Relaxed structures from a DFT study of MoBr2 adsorbed on Si-terminated tetragonal MoSi2(112)

They can include metastable forms and reference structures, such as a clean host or a free molecule. Learned potentials proposed many of the starting structures, and made any amorphous part.

A slab (Br2Mo25Si60), relaxed in rev-vdW-DF2 with the first 48 atoms held:
87
Lattice="12.8556 0 0 -3.222 9.6417 0 0 0 25" pbc="T T F"
Si 3.178 3.18 6
Si 9.606 3.18 6
Si -0.039 6.394 6
Si 6.389 6.394 6
Si 3.172 9.608 6
Si 9.6 9.608 6
Si 5.609 2.397 6.673
Si 12.036 2.397 6.673
Si 2.392 5.611 6.673
Si 8.82 5.611 6.673
Si -0.825 8.825 6.673
Si 5.603 8.825 6.673
Mo 1.581 1.583 7.321
Mo 8.009 1.583 7.321
Mo 4.793 4.797 7.321
Mo 11.22 4.797 7.321
Mo 1.576 8.011 7.321
Mo 8.004 8.011 7.321
Si 3.982 0.769 7.968
Si 10.41 0.769 7.968
Si 0.765 3.983 7.968
Si 7.193 3.983 7.968
Si 3.977 7.197 7.968
Si 10.404 7.197 7.968
Si 3.196 3.199 8.641
Si 9.624 3.199 8.641
Si -0.02 6.413 8.641
Si 6.407 6.413 8.641
Si 3.191 9.627 8.641
Si 9.619 9.627 8.641
Mo 5.597 2.385 9.289
Mo 12.024 2.385 9.289
Mo 2.38 5.599 9.289
Mo 8.808 5.599 9.289
Mo -0.836 8.813 9.289
Mo 5.591 8.813 9.289
Si 1.57 1.571 9.937
Si 7.997 1.571 9.937
Si 4.781 4.785 9.937
Si 11.209 4.785 9.937
Si 1.564 7.999 9.937
Si 7.992 7.999 9.937
Si 4 0.787 10.609
Si 10.428 0.787 10.609
Si 0.784 4.001 10.609
Si 7.212 4.001 10.609
Si 3.995 7.215 10.609
Si 10.423 7.215 10.609
Mo 6.396 6.4 11.241
Mo 3.185 3.189 11.258
Mo 9.612 3.206 11.26
Mo -0.014 6.395 11.252
Mo 3.189 9.623 11.275
Mo 9.61 9.616 11.299
Si 5.603 2.406 11.844
Si 12.013 2.412 11.846
Si 2.39 5.62 11.845
Si 8.832 5.602 11.848
Si -0.822 8.809 11.848
Si 5.603 8.825 11.85
Si 8.003 8.002 12.572
Si 1.595 1.583 12.687
Si 8.023 1.572 12.745
Si 4.797 4.784 12.717
Si 11.213 4.791 12.787
Si 1.573 7.995 12.761
Mo 4.006 0.809 13.171
Mo 10.428 0.804 13.164
Mo 0.809 4.016 13.169
Mo 7.229 4.016 13.171
Mo -2.401 7.214 13.16
Mo 4.017 7.235 13.176
Si 6.405 6.393 13.841
Si 3.209 3.151 13.856
Si 9.624 3.173 13.863
Si -0.012 6.382 13.857
Si 3.188 9.585 13.867
Si 9.552 9.518 14.008
Si -0.631 2.31 14.288
Si 5.788 2.346 14.312
Si 2.602 5.533 14.315
Si -0.734 8.819 14.305
Si 8.828 5.695 14.402
Si 5.729 8.803 14.408
Mo 7.963 7.939 15.072
Br 8.77 6.046 16.832
Br 6.064 8.73 16.837

A slab (Br2Mo25Si60), relaxed in rev-vdW-DF2 with the first 48 atoms held:
87
Lattice="12.8556 0 0 -3.222 9.6417 0 0 0 25" pbc="T T F"
Si 3.178 3.18 6
Si 9.606 3.18 6
Si -0.039 6.394 6
Si 6.389 6.394 6
Si 3.172 9.608 6
Si 9.6 9.608 6
Si 5.609 2.397 6.673
Si 12.036 2.397 6.673
Si 2.392 5.611 6.673
Si 8.82 5.611 6.673
Si -0.825 8.825 6.673
Si 5.603 8.825 6.673
Mo 1.581 1.583 7.321
Mo 8.009 1.583 7.321
Mo 4.793 4.797 7.321
Mo 11.22 4.797 7.321
Mo 1.576 8.011 7.321
Mo 8.004 8.011 7.321
Si 3.982 0.769 7.968
Si 10.41 0.769 7.968
Si 0.765 3.983 7.968
Si 7.193 3.983 7.968
Si 3.977 7.197 7.968
Si 10.404 7.197 7.968
Si 3.196 3.199 8.641
Si 9.624 3.199 8.641
Si -0.02 6.413 8.641
Si 6.407 6.413 8.641
Si 3.191 9.627 8.641
Si 9.619 9.627 8.641
Mo 5.597 2.385 9.289
Mo 12.024 2.385 9.289
Mo 2.38 5.599 9.289
Mo 8.808 5.599 9.289
Mo -0.836 8.813 9.289
Mo 5.591 8.813 9.289
Si 1.57 1.571 9.937
Si 7.997 1.571 9.937
Si 4.781 4.785 9.937
Si 11.209 4.785 9.937
Si 1.564 7.999 9.937
Si 7.992 7.999 9.937
Si 4 0.787 10.609
Si 10.428 0.787 10.609
Si 0.784 4.001 10.609
Si 7.212 4.001 10.609
Si 3.995 7.215 10.609
Si 10.423 7.215 10.609
Mo 9.607 9.615 11.242
Mo 3.187 3.187 11.299
Mo 9.62 3.198 11.272
Mo -0.032 6.418 11.269
Mo 6.396 6.402 11.258
Mo 3.199 9.61 11.254
Si 5.609 2.387 11.846
Si 8.819 5.619 11.844
Si 5.601 8.829 11.844
Si 12.033 2.397 11.852
Si 2.365 5.624 11.852
Si -0.812 8.817 11.85
Si 1.587 1.566 12.576
Si 8.006 1.572 12.75
Si 4.812 4.795 12.685
Si 8.002 8.004 12.715
Si 11.235 4.789 12.765
Si 1.574 8.005 12.773
Mo 4.045 0.791 13.145
Mo 10.438 0.807 13.169
Mo 0.787 3.994 13.175
Mo 7.22 4.026 13.17
Mo -2.422 7.247 13.176
Mo 4.023 7.228 13.17
Si 9.623 3.172 13.862
Si -0.003 6.388 13.872
Si 6.416 6.378 13.857
Si 3.202 9.595 13.857
Si 9.591 9.628 13.86
Si 3.168 3.077 14.017
Si 5.735 2.371 14.313
Si 2.626 5.479 14.288
Si 8.94 5.612 14.316
Si 5.78 8.773 14.319
Si -0.846 8.951 14.332
Si -0.724 2.365 14.426
Mo 1.58 1.55 15.134
Br -0.487 2.318 16.8
Br 2.926 1.327 17.231

A slab (Br2Mo25Si60), relaxed in rev-vdW-DF2 with the first 48 atoms held:
87
Lattice="12.8556 0 0 -3.222 9.6417 0 0 0 25" pbc="T T F"
Si 3.178 3.18 6
Si 9.606 3.18 6
Si -0.039 6.394 6
Si 6.389 6.394 6
Si 3.172 9.608 6
Si 9.6 9.608 6
Si 5.609 2.397 6.673
Si 12.036 2.397 6.673
Si 2.392 5.611 6.673
Si 8.82 5.611 6.673
Si -0.825 8.825 6.673
Si 5.603 8.825 6.673
Mo 1.581 1.583 7.321
Mo 8.009 1.583 7.321
Mo 4.793 4.797 7.321
Mo 11.22 4.797 7.321
Mo 1.576 8.011 7.321
Mo 8.004 8.011 7.321
Si 3.982 0.769 7.968
Si 10.41 0.769 7.968
Si 0.765 3.983 7.968
Si 7.193 3.983 7.968
Si 3.977 7.197 7.968
Si 10.404 7.197 7.968
Si 3.196 3.199 8.641
Si 9.624 3.199 8.641
Si -0.02 6.413 8.641
Si 6.407 6.413 8.641
Si 3.191 9.627 8.641
Si 9.619 9.627 8.641
Mo 5.597 2.385 9.289
Mo 12.024 2.385 9.289
Mo 2.38 5.599 9.289
Mo 8.808 5.599 9.289
Mo -0.836 8.813 9.289
Mo 5.591 8.813 9.289
Si 1.57 1.571 9.937
Si 7.997 1.571 9.937
Si 4.781 4.785 9.937
Si 11.209 4.785 9.937
Si 1.564 7.999 9.937
Si 7.992 7.999 9.937
Si 4 0.787 10.609
Si 10.428 0.787 10.609
Si 0.784 4.001 10.609
Si 7.212 4.001 10.609
Si 3.995 7.215 10.609
Si 10.423 7.215 10.609
Mo -0.031 6.399 11.243
Mo 3.185 3.21 11.259
Mo 9.613 3.188 11.258
Mo 6.411 6.397 11.254
Mo 3.181 9.617 11.298
Mo 9.619 9.619 11.279
Si 5.595 2.408 11.845
Si 12.031 2.401 11.842
Si 8.816 5.622 11.845
Si -0.824 8.825 11.85
Si 2.396 5.604 11.85
Si 5.612 8.8 11.85
Si 1.566 8.015 12.575
Si 1.596 1.572 12.734
Si 8.012 1.591 12.692
Si 11.226 4.779 12.718
Si 4.784 4.804 12.774
Si 8 7.997 12.788
Mo 4.007 0.82 13.146
Mo 10.435 0.808 13.171
Mo 0.801 4.006 13.167
Mo 7.234 4.02 13.169
Mo -2.39 7.225 13.181
Mo 3.995 7.217 13.171
Si 3.192 3.19 13.857
Si 9.631 3.151 13.857
Si -0.005 6.371 13.864
Si 6.398 6.41 13.864
Si 9.63 9.593 13.87
Si 3.104 9.579 14.018
Si -0.662 2.361 14.312
Si 5.698 2.415 14.305
Si 9.019 5.535 14.314
Si -0.66 8.779 14.337
Si 5.568 8.934 14.302
Si 2.381 5.678 14.424
Mo 1.573 7.992 15.133
Br 2.338 5.922 16.796
Br 1.397 9.356 17.223
